Relaxed structures from a DFT study of MoOF adsorbed on Mo(110)

They can include metastable forms and reference structures, such as a clean host or a free molecule. Learned potentials proposed many of the starting structures, and made any amorphous part.

A slab (FMo65O), relaxed in rev-vdW-DF2 with the first 32 atoms held:
67
Lattice="10.9074 0 0 -3.6358 10.2836 0 0 0 22.5" pbc="T T F"
Mo 0 0 6
Mo 2.727 0 6
Mo 5.454 0 6
Mo 8.181 0 6
Mo -0.909 2.571 6
Mo 1.818 2.571 6
Mo 4.545 2.571 6
Mo 7.272 2.571 6
Mo -1.818 5.142 6
Mo 0.909 5.142 6
Mo 3.636 5.142 6
Mo 6.363 5.142 6
Mo -2.727 7.713 6
Mo 0 7.713 6
Mo 2.727 7.713 6
Mo 5.454 7.713 6
Mo 0.909 1.285 8.226
Mo 3.636 1.285 8.226
Mo 6.363 1.285 8.226
Mo 9.089 1.285 8.226
Mo 0 3.856 8.226
Mo 2.727 3.856 8.226
Mo 5.454 3.856 8.226
Mo 8.181 3.856 8.226
Mo -0.909 6.427 8.226
Mo 1.818 6.427 8.226
Mo 4.545 6.427 8.226
Mo 7.272 6.427 8.226
Mo -1.818 8.998 8.226
Mo 0.909 8.998 8.226
Mo 3.636 8.998 8.226
Mo 6.363 8.998 8.226
Mo 2.706 0.007 10.446
Mo 7.294 2.592 10.439
Mo -0.011 7.676 10.436
Mo 0.003 0.006 10.455
Mo 8.187 0.005 10.466
Mo -0.895 2.571 10.472
Mo 1.829 2.57 10.469
Mo 4.556 2.569 10.472
Mo -1.815 5.141 10.468
Mo 0.926 5.131 10.464
Mo 3.633 5.138 10.469
Mo 6.362 5.143 10.457
Mo 2.718 7.702 10.484
Mo 5.455 7.719 10.463
Mo 8.173 7.714 10.459
Mo 1.819 10.282 10.456
Mo 0.949 1.285 12.606
Mo 9.111 1.265 12.612
Mo 8.169 3.825 12.577
Mo 0.031 3.88 12.604
Mo 2.736 3.899 12.611
Mo 5.452 3.852 12.624
Mo -0.913 6.403 12.563
Mo 4.638 6.366 12.592
Mo 7.288 6.421 12.613
Mo -1.857 9.018 12.605
Mo 0.769 9.005 12.558
Mo 6.332 8.99 12.617
Mo 3.654 1.288 12.691
Mo 6.356 1.262 12.656
Mo 1.892 6.492 12.696
Mo 3.708 8.951 12.705
O 2.153 8.274 13.961
Mo 1.846 10.24 14.531
F 5.19 0.963 16.094

A slab (FMo65O), relaxed in rev-vdW-DF2 with the first 32 atoms held:
67
Lattice="10.9074 0 0 -3.6358 10.2836 0 0 0 22.5" pbc="T T F"
Mo 0 0 6
Mo 2.727 0 6
Mo 5.454 0 6
Mo 8.181 0 6
Mo -0.909 2.571 6
Mo 1.818 2.571 6
Mo 4.545 2.571 6
Mo 7.272 2.571 6
Mo -1.818 5.142 6
Mo 0.909 5.142 6
Mo 3.636 5.142 6
Mo 6.363 5.142 6
Mo -2.727 7.713 6
Mo 0 7.713 6
Mo 2.727 7.713 6
Mo 5.454 7.713 6
Mo 0.909 1.285 8.226
Mo 3.636 1.285 8.226
Mo 6.363 1.285 8.226
Mo 9.089 1.285 8.226
Mo 0 3.856 8.226
Mo 2.727 3.856 8.226
Mo 5.454 3.856 8.226
Mo 8.181 3.856 8.226
Mo -0.909 6.427 8.226
Mo 1.818 6.427 8.226
Mo 4.545 6.427 8.226
Mo 7.272 6.427 8.226
Mo -1.818 8.998 8.226
Mo 0.909 8.998 8.226
Mo 3.636 8.998 8.226
Mo 6.363 8.998 8.226
Mo 8.203 0.021 10.439
Mo 0.897 5.106 10.436
Mo -0.021 7.72 10.447
Mo 0.014 0 10.472
Mo -0.906 2.571 10.468
Mo 1.835 2.56 10.464
Mo 4.542 2.567 10.469
Mo 7.271 2.572 10.457
Mo 3.627 5.131 10.485
Mo 6.364 5.148 10.463
Mo 9.082 5.143 10.459
Mo -2.724 7.718 10.455
Mo 2.728 7.711 10.456
Mo 5.46 7.718 10.466
Mo -0.897 10.282 10.469
Mo 1.829 10.282 10.472
Mo 0.941 1.309 12.604
Mo 3.645 1.328 12.611
Mo 6.361 1.281 12.624
Mo 9.078 1.254 12.577
Mo -0.004 3.832 12.563
Mo 5.547 3.795 12.592
Mo 8.196 3.85 12.613
Mo -0.948 6.447 12.605
Mo 1.678 6.435 12.559
Mo 7.241 6.419 12.617
Mo -1.778 8.998 12.606
Mo 6.384 8.977 12.612
Mo 2.8 3.921 12.695
Mo 4.618 6.38 12.705
Mo 0.926 9.001 12.691
Mo 3.628 8.974 12.656
O 3.062 5.704 13.96
Mo 2.758 7.668 14.532
F 2.471 8.676 16.094

A slab (FMo65O), relaxed in rev-vdW-DF2 with the first 32 atoms held:
67
Lattice="10.9074 0 0 -3.6358 10.2836 0 0 0 22.5" pbc="T T F"
Mo 0 0 6
Mo 2.727 0 6
Mo 5.454 0 6
Mo 8.181 0 6
Mo -0.909 2.571 6
Mo 1.818 2.571 6
Mo 4.545 2.571 6
Mo 7.272 2.571 6
Mo -1.818 5.142 6
Mo 0.909 5.142 6
Mo 3.636 5.142 6
Mo 6.363 5.142 6
Mo -2.727 7.713 6
Mo 0 7.713 6
Mo 2.727 7.713 6
Mo 5.454 7.713 6
Mo 0.909 1.285 8.226
Mo 3.636 1.285 8.226
Mo 6.363 1.285 8.226
Mo 9.089 1.285 8.226
Mo 0 3.856 8.226
Mo 2.727 3.856 8.226
Mo 5.454 3.856 8.226
Mo 8.181 3.856 8.226
Mo -0.909 6.427 8.226
Mo 1.818 6.427 8.226
Mo 4.545 6.427 8.226
Mo 7.272 6.427 8.226
Mo -1.818 8.998 8.226
Mo 0.909 8.998 8.226
Mo 3.636 8.998 8.226
Mo 6.363 8.998 8.226
Mo 7.292 2.592 10.434
Mo -0.012 7.7 10.448
Mo -0.93 10.257 10.439
Mo 8.175 0 10.477
Mo -0.902 2.571 10.454
Mo 1.813 2.578 10.456
Mo 4.571 2.58 10.469
Mo -1.813 5.147 10.467
Mo 0.915 5.146 10.467
Mo 3.638 5.141 10.468
Mo 6.357 5.152 10.468
Mo 2.716 7.722 10.488
Mo 5.452 7.711 10.454
Mo 8.172 7.707 10.466
Mo 1.791 10.272 10.472
Mo 7.263 10.281 10.451
Mo 0.849 1.303 12.624
Mo 3.516 1.301 12.626
Mo 9.159 1.288 12.611
Mo 6.435 1.371 12.642
Mo 8.188 3.848 12.575
Mo 0.001 3.872 12.608
Mo 2.706 3.876 12.635
Mo 1.821 6.415 12.596
Mo 4.534 6.421 12.615
Mo 7.258 6.423 12.592
Mo -0.888 6.467 12.597
Mo -1.814 9.011 12.58
Mo 6.337 8.99 12.613
Mo 5.423 3.843 12.653
Mo 3.709 8.966 12.659
Mo 0.9 9.052 12.696
O 2.364 9.844 13.994
Mo 4.937 1.156 14.594
F 4.541 2.382 15.968

A slab (FMo65O), relaxed in rev-vdW-DF2 with the first 32 atoms held:
67
Lattice="10.9074 0 0 -3.6358 10.2836 0 0 0 22.5" pbc="T T F"
Mo 0 0 6
Mo 2.727 0 6
Mo 5.454 0 6
Mo 8.181 0 6
Mo -0.909 2.571 6
Mo 1.818 2.571 6
Mo 4.545 2.571 6
Mo 7.272 2.571 6
Mo -1.818 5.142 6
Mo 0.909 5.142 6
Mo 3.636 5.142 6
Mo 6.363 5.142 6
Mo -2.727 7.713 6
Mo 0 7.713 6
Mo 2.727 7.713 6
Mo 5.454 7.713 6
Mo 0.909 1.285 8.226
Mo 3.636 1.285 8.226
Mo 6.363 1.285 8.226
Mo 9.089 1.285 8.226
Mo 0 3.856 8.226
Mo 2.727 3.856 8.226
Mo 5.454 3.856 8.226
Mo 8.181 3.856 8.226
Mo -0.909 6.427 8.226
Mo 1.818 6.427 8.226
Mo 4.545 6.427 8.226
Mo 7.272 6.427 8.226
Mo -1.818 8.998 8.226
Mo 0.909 8.998 8.226
Mo 3.636 8.998 8.226
Mo 6.363 8.998 8.226
Mo 0.03 0.02 10.428
Mo 7.272 2.563 10.45
Mo 6.34 5.114 10.437
Mo -0.91 2.578 10.45
Mo 1.822 2.576 10.469
Mo 4.54 2.555 10.473
Mo -1.81 5.142 10.458
Mo 0.916 5.147 10.456
Mo 3.632 5.124 10.45
Mo -2.732 7.748 10.473
Mo -0.01 7.724 10.486
Mo 2.737 7.701 10.488
Mo 5.442 7.678 10.46
Mo -0.892 10.28 10.475
Mo 1.817 10.277 10.462
Mo 4.531 10.28 10.461
Mo 0.91 1.277 12.563
Mo 3.638 1.266 12.597
Mo 6.369 1.254 12.615
Mo 9.057 1.36 12.609
Mo 8.216 3.806 12.621
Mo 0.015 3.858 12.612
Mo 2.751 3.896 12.595
Mo 5.467 3.878 12.578
Mo 7.34 6.331 12.614
Mo -0.858 6.369 12.597
Mo 1.833 6.423 12.61
Mo 0.929 8.98 12.611
Mo 6.316 9.121 12.59
Mo 4.593 6.461 12.721
Mo 3.582 9.054 12.679
Mo -1.897 8.951 12.786
O 4.969 8.083 14
Mo 7.018 7.826 14.466
F -2.064 8.492 15.006

A slab (FMo65O), relaxed in rev-vdW-DF2 with the first 32 atoms held:
67
Lattice="10.9074 0 0 -3.6358 10.2836 0 0 0 22.5" pbc="T T F"
Mo 0 0 6
Mo 2.727 0 6
Mo 5.454 0 6
Mo 8.181 0 6
Mo -0.909 2.571 6
Mo 1.818 2.571 6
Mo 4.545 2.571 6
Mo 7.272 2.571 6
Mo -1.818 5.142 6
Mo 0.909 5.142 6
Mo 3.636 5.142 6
Mo 6.363 5.142 6
Mo -2.727 7.713 6
Mo 0 7.713 6
Mo 2.727 7.713 6
Mo 5.454 7.713 6
Mo 0.909 1.285 8.226
Mo 3.636 1.285 8.226
Mo 6.363 1.285 8.226
Mo 9.089 1.285 8.226
Mo 0 3.856 8.226
Mo 2.727 3.856 8.226
Mo 5.454 3.856 8.226
Mo 8.181 3.856 8.226
Mo -0.909 6.427 8.226
Mo 1.818 6.427 8.226
Mo 4.545 6.427 8.226
Mo 7.272 6.427 8.226
Mo -1.818 8.998 8.226
Mo 0.909 8.998 8.226
Mo 3.636 8.998 8.226
Mo 6.363 8.998 8.226
Mo 3.656 5.175 10.42
Mo 7.247 10.253 10.42
Mo 2.719 -0.001 10.463
Mo 5.433 0.015 10.479
Mo 8.175 0.007 10.466
Mo -0.899 2.568 10.476
Mo 1.833 2.56 10.453
Mo 4.543 2.579 10.463
Mo 7.275 2.57 10.459
Mo -1.805 5.133 10.473
Mo 0.915 5.134 10.476
Mo 6.367 5.14 10.466
Mo -2.724 7.71 10.466
Mo 0.002 7.71 10.459
Mo 2.719 7.716 10.466
Mo 5.452 7.714 10.467
Mo 0.883 1.259 12.587
Mo 6.363 1.293 12.609
Mo 9.071 1.284 12.603
Mo 2.743 3.89 12.587
Mo 5.469 3.856 12.589
Mo 8.177 3.851 12.601
Mo -0.905 6.433 12.601
Mo 1.813 6.445 12.603
Mo 4.537 6.422 12.585
Mo 7.267 6.431 12.6
Mo -1.812 8.984 12.589
Mo 0.902 8.996 12.609
Mo 3.64 8.995 12.599
Mo 6.365 9.007 12.585
Mo -0.048 3.89 12.743
Mo 3.691 1.247 12.88
Mo 1.806 2.579 14.509
O 3.32 1.508 14.782
F 0.201 3.714 14.966
